Relaxed structures: Fm-3m HfN(100) on Pmn21 AgCd2GaS4(100)

9 cells of HfN(100) on 2 of AgCd2GaS4(100), with [01-1] along [01-1]; the film is strained by +1.9% and −2.4% in the plane and +0.3% along its normal. The learned potential PET-MAD placed the film on the substrate, for up to three pairs of terminations. DFT then relaxed up to 6 Å on each side of the interface, with the rest of the substrate held and the rest of the film rigid, and the same atoms of each slab alone.

The interface (12 Ag, 24 Cd, 12 Ga, 54 Hf, 54 N and 48 S atoms), relaxed in r2SCAN+rVV10:
204
Lattice="6.6091 6.9023 0 -6.6091 6.9023 0 0 0 50.4" pbc="T T F"
S -3.925 4.896 6.844
S 2.685 4.896 6.844
S -0.669 2.275 7.403
S -0.669 9.177 7.403
Cd 0.461 4.504 7.699
Cd 0.461 11.406 7.699
Cd -3.073 9.73 7.772
Cd 3.536 9.73 7.772
Ag -3.375 5.634 9.189
Ag 3.234 5.634 9.189
Ga 0.045 1.249 9.285
S -0.772 6.006 9.295
S -4.268 8.111 9.281
S 2.342 8.111 9.281
Ga 0.045 8.152 9.285
S -0.772 12.908 9.295
S -0.717 2.262 11.2
S -0.717 9.165 11.2
Cd 0.034 4.694 11.303
Cd 0.034 11.596 11.303
Cd -3.259 9.117 11.361
Cd 3.35 9.117 11.361
S -4.028 4.654 11.459
S 2.581 4.654 11.459
Ag 0.008 1.112 13.361
Ga -3.293 5.688 13.361
S -1.018 5.676 13.361
Ga 3.316 5.688 13.361
S -4.067 7.831 13.361
S 2.542 7.831 13.361
Ag 0.008 8.015 13.361
S -1.018 12.578 13.361
S -4.042 4.667 15.257
S 2.567 4.667 15.257
Cd 0.03 4.659 15.417
Cd -3.274 9.146 15.372
Cd 3.335 9.146 15.372
Cd 0.03 11.561 15.417
S -0.737 2.236 15.532
S -0.737 9.138 15.532
Ga 0.011 1.214 17.428
Ag -3.297 5.79 17.428
Ag 3.312 5.79 17.428
S -0.762 5.974 17.428
S -4.323 8.129 17.428
Ga 0.011 8.116 17.428
S 2.287 8.129 17.428
S -0.762 12.876 17.428
S -0.737 2.236 19.324
S -0.737 9.138 19.324
Cd 0.03 4.659 19.44
Cd 0.03 11.561 19.44
Cd -3.274 9.146 19.484
Cd 3.335 9.146 19.484
S -4.042 4.667 19.6
S 2.567 4.667 19.6
Ag 0.008 1.112 21.496
Ga -3.293 5.688 21.496
S -1.018 5.676 21.496
Ga 3.316 5.688 21.496
S -4.067 7.831 21.496
S 2.542 7.831 21.496
Ag 0.008 8.015 21.496
S -1.018 12.578 21.496
S -4.042 4.667 23.392
S 2.567 4.667 23.392
Cd -3.274 9.146 23.507
Cd 3.335 9.146 23.507
Cd 0.03 4.659 23.552
Cd 0.03 11.561 23.552
S -0.737 2.236 23.667
S -0.737 9.138 23.667
Ag -3.217 5.975 25.403
Ag 3.38 5.809 25.494
Ga 0.041 1.238 25.561
S -0.711 5.971 25.599
Ga 0.014 8.126 25.561
S 2.289 8.111 25.552
S -4.295 8.236 25.638
S -0.71 12.886 25.586
S -0.756 2.368 27.372
S -4.024 4.628 27.442
S -0.703 9.079 27.512
Cd 3.306 9.098 27.622
Cd 0.068 11.505 27.582
S 2.644 4.748 27.683
Cd 0.113 4.783 27.68
Cd -3.249 9.212 27.759
Ag 0.317 1.136 29.203
S -0.774 12.741 29.646
Ga -3.764 4.998 29.651
Ga 3.463 5.549 29.712
Ag -0.141 7.808 29.711
S -1.252 5.076 29.831
S -3.901 7.843 29.795
S 2.955 7.894 29.826
Hf -2.548 6.605 31.847
Hf 1.754 6.612 32.042
N -0.432 1.912 32.212
Hf -0.459 4.261 32.204
Hf 3.929 4.258 32.242
Hf 6.182 6.492 32.168
Hf -4.802 8.777 32.177
Hf 3.947 8.79 32.179
N 1.728 4.201 32.29
N -4.813 6.53 32.349
N -2.606 8.873 32.341
Hf -0.42 8.897 32.294
N -0.421 11.112 32.327
Hf 1.823 11.172 32.261
N -2.626 4.209 32.372
N -0.429 6.477 32.436
N 3.994 6.554 32.378
N 1.766 8.89 32.384
N 1.771 1.929 34.401
N -0.427 4.214 34.443
N 3.972 4.242 34.418
N -2.623 6.542 34.422
N 1.77 6.539 34.38
N 6.189 6.532 34.406
N 3.992 8.832 34.413
N 1.777 11.148 34.449
Hf -0.424 1.915 34.539
Hf 1.762 4.227 34.542
Hf -4.806 6.54 34.547
N -0.424 8.836 34.463
Hf -2.621 4.243 34.561
Hf -0.434 6.532 34.553
Hf 3.973 6.541 34.557
Hf -2.635 8.831 34.567
Hf 1.789 8.848 34.576
Hf -0.429 11.151 34.582
Hf 1.781 1.941 36.728
Hf -0.422 4.234 36.744
Hf 3.974 4.241 36.735
Hf 6.184 6.534 36.738
Hf 3.979 8.839 36.739
Hf 1.783 11.139 36.744
N -0.426 1.936 36.815
N -2.622 4.247 36.828
N 1.777 4.242 36.82
N -4.827 6.541 36.821
Hf -2.626 6.54 36.774
N -0.428 6.537 36.83
Hf 1.778 6.534 36.758
N 3.98 6.54 36.826
N -2.628 8.827 36.833
Hf -0.425 8.835 36.757
N 1.777 8.829 36.84
N -0.424 11.142 36.84
Hf -0.424 1.937 39.029
N 1.779 1.937 39.029
Hf -2.627 4.238 39.029
N -0.424 4.238 39.029
Hf 1.779 4.238 39.029
N 3.982 4.238 39.029
Hf -4.83 6.538 39.029
N -2.627 6.538 39.029
Hf -0.424 6.538 39.029
N 1.779 6.538 39.029
Hf 3.982 6.538 39.029
N 6.185 6.538 39.029
Hf -2.627 8.839 39.029
N -0.424 8.839 39.029
Hf 1.779 8.839 39.029
N 3.982 8.839 39.029
Hf -0.424 11.14 39.029
N 1.779 11.14 39.029
N -0.423 1.936 41.301
Hf 1.779 1.937 41.282
N -2.626 4.237 41.301
Hf -0.424 4.238 41.282
N 1.78 4.237 41.301
Hf 3.982 4.238 41.282
N -4.829 6.538 41.301
Hf -2.627 6.538 41.282
N -0.423 6.538 41.301
Hf 1.779 6.538 41.282
N 3.983 6.538 41.301
Hf 6.185 6.538 41.282
N -2.626 8.839 41.301
Hf -0.424 8.839 41.282
N 1.78 8.839 41.301
Hf 3.982 8.839 41.282
N -0.423 11.139 41.301
Hf 1.779 11.14 41.282
Hf -0.421 1.937 43.442
Hf -2.624 4.237 43.442
Hf 1.782 4.237 43.442
Hf -4.827 6.538 43.442
Hf -0.421 6.538 43.442
Hf 3.985 6.538 43.442
Hf -2.624 8.839 43.442
Hf 1.782 8.839 43.442
Hf -0.421 11.14 43.442
N 1.782 1.937 43.649
N -0.421 4.238 43.649
N 3.985 4.238 43.649
N -2.624 6.538 43.649
N 1.782 6.538 43.649
N 6.188 6.538 43.649
N -0.421 8.839 43.649
N 3.985 8.839 43.649
N 1.782 11.14 43.649

The strained slab of Fm-3m HfN(100) alone (54 Hf and 54 N atoms), relaxed in r2SCAN+rVV10:
108
Lattice="6.6091 6.9023 0 -6.6091 6.9023 0 0 0 25.6" pbc="T T F"
N -0.366 1.976 7.103
N -2.57 4.277 7.103
N 1.837 4.277 7.103
N -4.772 6.578 7.103
N -0.367 6.578 7.104
N 4.04 6.578 7.104
N -2.569 8.879 7.103
N 1.837 8.879 7.103
N -0.367 11.18 7.103
Hf 1.837 1.977 7.293
Hf -0.366 4.277 7.293
Hf 4.04 4.277 7.293
Hf -2.57 6.578 7.293
Hf 1.836 6.578 7.293
Hf 6.243 6.578 7.293
Hf -0.366 8.879 7.293
Hf 4.04 8.879 7.293
Hf 1.837 11.18 7.293
N 1.836 1.976 9.383
N -0.366 4.278 9.383
N 4.04 4.278 9.383
N -2.57 6.578 9.383
N 1.836 6.578 9.383
N 6.243 6.578 9.383
N -0.366 8.879 9.383
N 4.04 8.879 9.383
N 1.836 11.18 9.383
Hf -0.367 1.978 9.483
Hf -2.57 4.277 9.483
Hf 1.836 4.277 9.482
Hf -4.773 6.579 9.482
Hf -0.367 6.579 9.482
Hf 4.039 6.579 9.482
Hf -2.569 8.88 9.483
Hf 1.837 8.88 9.482
Hf -0.366 11.179 9.482
Hf 1.837 1.977 11.619
Hf -0.366 4.278 11.619
Hf 4.04 4.278 11.619
Hf -2.57 6.579 11.619
Hf 1.837 6.579 11.619
Hf 6.243 6.579 11.619
Hf -0.366 8.88 11.619
Hf 4.04 8.88 11.619
Hf 1.837 11.18 11.619
N -0.366 1.977 11.739
N -2.57 4.278 11.739
N 1.837 4.278 11.739
N -4.773 6.579 11.738
N -0.366 6.579 11.738
N 4.04 6.579 11.738
N -2.569 8.88 11.739
N 1.837 8.88 11.739
N -0.366 11.18 11.739
Hf -0.366 1.978 13.926
N 1.837 1.978 13.926
Hf -2.57 4.278 13.926
N -0.366 4.278 13.926
Hf 1.837 4.278 13.926
N 4.04 4.278 13.926
Hf -4.772 6.579 13.926
N -2.57 6.579 13.926
Hf -0.366 6.579 13.926
N 1.837 6.579 13.926
Hf 4.04 6.579 13.926
N 6.243 6.579 13.926
Hf -2.57 8.88 13.926
N -0.366 8.88 13.926
Hf 1.837 8.88 13.926
N 4.04 8.88 13.926
Hf -0.366 11.181 13.926
N 1.837 11.181 13.926
N -0.365 1.977 16.198
Hf 1.837 1.978 16.179
N -2.568 4.278 16.198
Hf -0.366 4.278 16.179
N 1.838 4.278 16.198
Hf 4.04 4.278 16.179
N -4.771 6.579 16.198
Hf -2.569 6.579 16.179
N -0.365 6.579 16.198
Hf 1.837 6.579 16.179
N 4.041 6.579 16.198
Hf 6.243 6.579 16.179
N -2.568 8.879 16.198
Hf -0.366 8.88 16.179
N 1.838 8.879 16.198
Hf 4.04 8.88 16.179
N -0.365 11.18 16.198
Hf 1.837 11.181 16.179
Hf -0.363 1.977 18.339
Hf -2.567 4.278 18.339
Hf 1.84 4.278 18.339
Hf -4.769 6.579 18.339
Hf -0.363 6.579 18.339
Hf 4.043 6.579 18.339
Hf -2.567 8.88 18.339
Hf 1.84 8.88 18.339
Hf -0.363 11.18 18.339
N 1.84 1.978 18.546
N -0.363 4.278 18.546
N 4.043 4.278 18.546
N -2.567 6.579 18.546
N 1.84 6.579 18.546
N 6.246 6.579 18.546
N -0.363 8.88 18.546
N 4.043 8.88 18.546
N 1.84 11.181 18.546

The interface (12 Ag, 24 Cd, 12 Ga, 54 Hf, 54 N and 48 S atoms), relaxed in r2SCAN+rVV10:
204
Lattice="6.6091 6.9023 0 -6.6091 6.9023 0 0 0 50.4" pbc="T T F"
S -4.349 8.338 6.923
S 2.26 8.338 6.923
S -0.699 5.937 7.019
S -0.699 12.839 7.019
Ga 0.283 0.88 7.65
Ag -3.08 6.31 7.632
Ag 3.529 6.31 7.632
Ga 0.283 7.782 7.65
S -0.746 2.232 9.102
Cd 0.031 4.655 9.052
Cd -3.31 9.129 9.075
S -0.746 9.135 9.102
Cd 3.299 9.129 9.075
Cd 0.031 11.557 9.052
S -4.037 4.667 9.306
S 2.572 4.667 9.306
S -1.01 5.622 11.175
Ga -3.289 5.684 11.199
Ga 3.32 5.684 11.199
S -4.026 7.848 11.172
S 2.583 7.848 11.172
S -1.01 12.524 11.175
Ag 0.047 1.029 11.264
Ag 0.047 7.931 11.264
S -4.042 4.667 13.09
S 2.567 4.667 13.09
Cd -3.274 9.146 13.205
Cd 3.335 9.146 13.205
Cd 0.03 4.659 13.25
Cd 0.03 11.561 13.25
S -0.737 2.236 13.365
S -0.737 9.138 13.365
Ga 0.011 1.214 15.262
Ag -3.297 5.79 15.262
Ag 3.312 5.79 15.262
S -0.762 5.974 15.262
S -4.323 8.129 15.262
Ga 0.011 8.116 15.262
S 2.287 8.129 15.262
S -0.762 12.876 15.262
S -0.737 2.236 17.158
S -0.737 9.138 17.158
Cd 0.03 4.659 17.273
Cd -3.274 9.146 17.318
Cd 3.335 9.146 17.318
Cd 0.03 11.561 17.273
S -4.042 4.667 17.433
S 2.567 4.667 17.433
Ag 0.008 1.112 19.329
Ga -3.293 5.688 19.329
S -1.018 5.676 19.329
Ga 3.316 5.688 19.329
S -4.067 7.831 19.329
S 2.542 7.831 19.329
Ag 0.008 8.015 19.329
S -1.018 12.578 19.329
S -4.042 4.667 21.225
S 2.567 4.667 21.225
Cd -3.274 9.146 21.341
Cd 3.335 9.146 21.341
Cd 0.03 4.659 21.385
Cd 0.03 11.561 21.385
S -0.737 2.236 21.501
S -0.737 9.138 21.501
Ga 0.011 1.214 23.397
Ag -3.297 5.79 23.397
Ag 3.312 5.79 23.397
S -0.762 5.974 23.397
S -4.323 8.129 23.397
Ga 0.011 8.116 23.397
S 2.287 8.129 23.397
S -0.762 12.876 23.397
S -0.677 2.321 25.282
S -0.722 9.082 25.332
Cd 0.108 11.454 25.282
Cd -3.236 9.16 25.396
Cd 3.437 9.212 25.383
Cd -0.013 4.795 25.498
S 2.538 4.626 25.647
S -4.019 4.669 25.615
S 5.698 6.011 27.048
S 2.307 7.784 27.121
Ga 3.458 5.862 27.331
S -4.053 7.827 27.36
Ag 0.077 1.455 27.643
Ga -3.418 5.658 27.594
Ag -0.23 7.777 27.591
S -1.144 5.428 27.689
Cd -0.425 11.532 29.019
Cd 0.062 3.943 29.515
S -4.459 4.719 29.47
S 3.404 5.079 29.512
Cd 2.534 8.535 29.474
Cd -3.72 9.21 29.476
S -0.895 9.175 29.627
S -1.32 1.584 29.746
Hf -2.768 2.899 31.891
Hf -0.591 0.713 32.043
Hf 1.61 3.019 32.044
Hf -4.939 5.263 32.07
Hf 3.817 5.286 32.058
Hf -2.789 7.627 32.142
Hf -0.579 9.861 32.062
N -0.56 12.179 32.094
N -2.748 5.29 32.168
Hf -0.564 5.289 32.175
N -5.011 7.547 32.195
N -0.572 7.537 32.222
Hf 1.634 7.59 32.16
N 1.625 9.921 32.246
N -0.587 2.956 32.33
N 1.641 5.319 32.253
N 3.838 7.55 32.279
N -2.771 9.937 32.253
N -0.567 0.665 34.333
N -2.781 2.979 34.275
N 1.629 2.979 34.315
N -4.978 5.289 34.297
N -0.569 5.282 34.337
N 3.844 5.293 34.321
N -2.786 7.594 34.283
N 1.631 7.594 34.332
N -0.567 9.882 34.316
Hf -2.775 5.259 34.45
Hf -4.996 7.58 34.431
Hf -2.775 9.915 34.45
Hf 1.643 9.903 34.44
Hf -0.568 12.181 34.436
Hf -0.589 2.969 34.461
Hf 1.645 5.284 34.471
Hf -0.577 7.588 34.476
Hf 3.85 7.591 34.455
Hf -0.57 0.684 36.643
Hf -4.972 5.281 36.619
Hf -0.574 5.274 36.642
Hf 3.836 5.275 36.636
Hf -2.774 7.585 36.62
Hf 1.631 7.583 36.636
Hf -0.574 9.888 36.632
Hf -2.772 2.994 36.653
N -0.568 2.979 36.727
Hf 1.633 2.99 36.652
N -2.778 5.286 36.72
N 1.629 5.283 36.731
N -4.977 7.588 36.705
N -0.569 7.59 36.727
N 3.835 7.588 36.72
N -2.776 9.88 36.717
N 1.633 9.882 36.713
N -0.57 12.194 36.706
N -0.572 0.683 38.919
N -2.775 2.984 38.919
Hf -0.572 2.984 38.919
N 1.631 2.984 38.919
N -4.978 5.284 38.919
Hf -2.775 5.284 38.919
N -0.572 5.284 38.919
Hf 1.631 5.284 38.919
N 3.834 5.284 38.919
Hf -4.978 7.585 38.919
N -2.775 7.585 38.919
Hf -0.572 7.585 38.919
N 1.631 7.585 38.919
Hf 3.834 7.585 38.919
Hf -2.775 9.886 38.919
N -0.572 9.886 38.919
Hf 1.631 9.886 38.919
Hf -0.572 12.187 38.919
Hf -0.572 0.683 41.172
Hf -2.775 2.984 41.172
N -0.571 2.983 41.191
Hf 1.631 2.984 41.172
Hf -4.978 5.284 41.172
N -2.774 5.284 41.191
Hf -0.572 5.284 41.172
N 1.632 5.284 41.191
Hf 3.834 5.284 41.172
N -4.977 7.585 41.191
Hf -2.775 7.585 41.172
N -0.571 7.585 41.191
Hf 1.631 7.585 41.172
N 3.835 7.585 41.191
N -2.774 9.886 41.191
Hf -0.572 9.886 41.172
N 1.632 9.886 41.191
N -0.571 12.186 41.191
Hf -0.569 2.983 43.332
Hf -2.772 5.284 43.332
Hf 1.634 5.284 43.332
Hf -4.975 7.585 43.332
Hf -0.569 7.585 43.332
Hf 3.837 7.585 43.332
Hf -2.772 9.886 43.332
Hf 1.634 9.886 43.332
Hf -0.569 12.187 43.332
N -0.569 0.683 43.539
N -2.772 2.984 43.539
N 1.634 2.984 43.539
N -4.975 5.284 43.539
N -0.569 5.284 43.539
N 3.837 5.284 43.539
N -2.772 7.585 43.539
N 1.634 7.585 43.539
N -0.569 9.886 43.539
